Relaxed surfaces of Ta2BSb (Cmcm)

Miller indices refer to the conventional cell with roughly a = 3.3 Å, b = 23.3 Å, c = 3.2 Å. A slab's termination, or an adsorbate's site, needn't be the most stable one. Unless it was free, the lattice is the bulk crystal's, which may come from another functional.

A (010) slab (2 B, 2 Sb and 4 Ta atoms), relaxed in RPBE:
8
Lattice="3.3687 0 0 0 3.451 0 0 0 23.7608" pbc="T T F"
Sb 0.842 0 7.37
Ta 2.527 1.725 8.932
Ta 0.842 0 10.613
B 2.527 1.725 11.336
B 0.842 1.725 12.425
Ta 2.527 0 13.147
Ta 0.842 1.725 14.829
Sb 2.527 0 16.391

A (010) slab with CO2H added as an adsorbate (8 B, 1 C, 1 H, 2 O, 8 Sb and 16 Ta atoms), relaxed in RPBE with the first 16 atoms held:
36
Lattice="0 6.9019 0 -6.7375 -3.451 0 0 0 23.7608" pbc="T T F"
Sb -5.895 0 6.12
Sb -2.527 0 6.12
Sb -5.895 3.451 6.12
Sb -2.527 3.451 6.12
Ta -4.211 -1.725 7.682
Ta -4.211 1.725 7.682
Ta -0.842 1.725 7.682
Ta -0.842 5.176 7.682
Ta -5.895 0 9.363
Ta -2.527 0 9.363
Ta -5.895 3.451 9.363
Ta -2.527 3.451 9.363
B -4.211 -1.725 10.086
B -4.211 1.725 10.086
B -0.842 1.725 10.086
B -0.842 5.176 10.086
B -5.892 -1.723 11.188
B -5.892 1.723 11.188
B -2.534 1.726 11.187
B -2.534 5.176 11.187
Ta -4.205 0 11.913
Ta -0.841 0 11.859
Ta -4.22 3.451 11.916
Ta -0.846 3.451 11.907
Ta -5.931 -1.738 13.598
Ta -5.931 1.738 13.598
Ta -2.495 1.72 13.596
Ta -2.495 5.182 13.597
Sb -4.228 0 15.097
Sb -0.847 0 15.148
Sb -4.181 3.451 15.152
Sb -0.844 3.451 15.284
C -1.015 0.006 17.487
H -5.833 3.468 17.592
O -2.101 0 18.008
O -6.6 3.465 18.203

A (010) slab with CO2H added as an adsorbate (8 B, 1 C, 1 H, 2 O, 8 Sb and 16 Ta atoms), relaxed in RPBE with the first 16 atoms held:
36
Lattice="0 6.9019 0 -6.7375 -3.451 0 0 0 23.7608" pbc="T T F"
Sb -5.895 0 6.12
Sb -2.527 0 6.12
Sb -5.895 3.451 6.12
Sb -2.527 3.451 6.12
Ta -4.211 -1.725 7.682
Ta -4.211 1.725 7.682
Ta -0.842 1.725 7.682
Ta -0.842 5.176 7.682
Ta -5.895 0 9.363
Ta -2.527 0 9.363
Ta -5.895 3.451 9.363
Ta -2.527 3.451 9.363
B -4.211 -1.725 10.086
B -4.211 1.725 10.086
B -0.842 1.725 10.086
B -0.842 5.176 10.086
B -5.893 -1.725 11.188
B -5.893 1.725 11.19
B -2.531 1.725 11.187
B -2.532 5.176 11.187
Ta -4.213 0 11.914
Ta -0.842 0 11.914
Ta -4.209 3.451 11.92
Ta -0.842 3.45 11.868
Ta -5.924 -1.719 13.592
Ta -5.923 1.716 13.598
Ta -2.5 1.737 13.595
Ta -2.508 5.168 13.596
Sb -4.196 -0.001 15.115
Sb -4.235 3.452 15.139
Sb -0.852 3.454 15.115
Sb -0.847 -0.003 15.26
O -1.315 3.579 17.319
O -5.991 -0.737 17.774
C -0.359 3.148 18.109
H -0.651 3.208 19.182

A (010) slab with CO2H added as an adsorbate (8 B, 1 C, 1 H, 2 O, 8 Sb and 16 Ta atoms), relaxed in RPBE with the first 16 atoms held:
36
Lattice="0 6.9019 0 -6.7375 -3.451 0 0 0 23.7608" pbc="T T F"
Sb -5.895 0 6.12
Sb -2.527 0 6.12
Sb -5.895 3.451 6.12
Sb -2.527 3.451 6.12
Ta -4.211 -1.725 7.682
Ta -4.211 1.725 7.682
Ta -0.842 1.725 7.682
Ta -0.842 5.176 7.682
Ta -5.895 0 9.363
Ta -2.527 0 9.363
Ta -5.895 3.451 9.363
Ta -2.527 3.451 9.363
B -4.211 -1.725 10.086
B -4.211 1.725 10.086
B -0.842 1.725 10.086
B -0.842 5.176 10.086
B -5.895 -1.725 11.186
B -5.893 1.725 11.189
B -2.525 1.725 11.179
B -2.528 5.176 11.184
Ta -4.21 -0.001 11.913
Ta -0.842 -0.002 11.906
Ta -4.21 3.452 11.913
Ta -0.842 3.453 11.906
Ta -5.901 -1.725 13.597
Ta -5.905 1.725 13.594
Ta -2.507 1.725 13.573
Ta -2.53 5.176 13.585
Sb -4.207 0.006 15.135
Sb -4.207 3.445 15.135
Sb -0.852 0.027 15.163
Sb -0.852 3.424 15.163
O -5.818 -1.725 17.178
O -1.3 1.725 17.653
C -0.079 1.725 17.975
H -6.575 -1.725 19.066
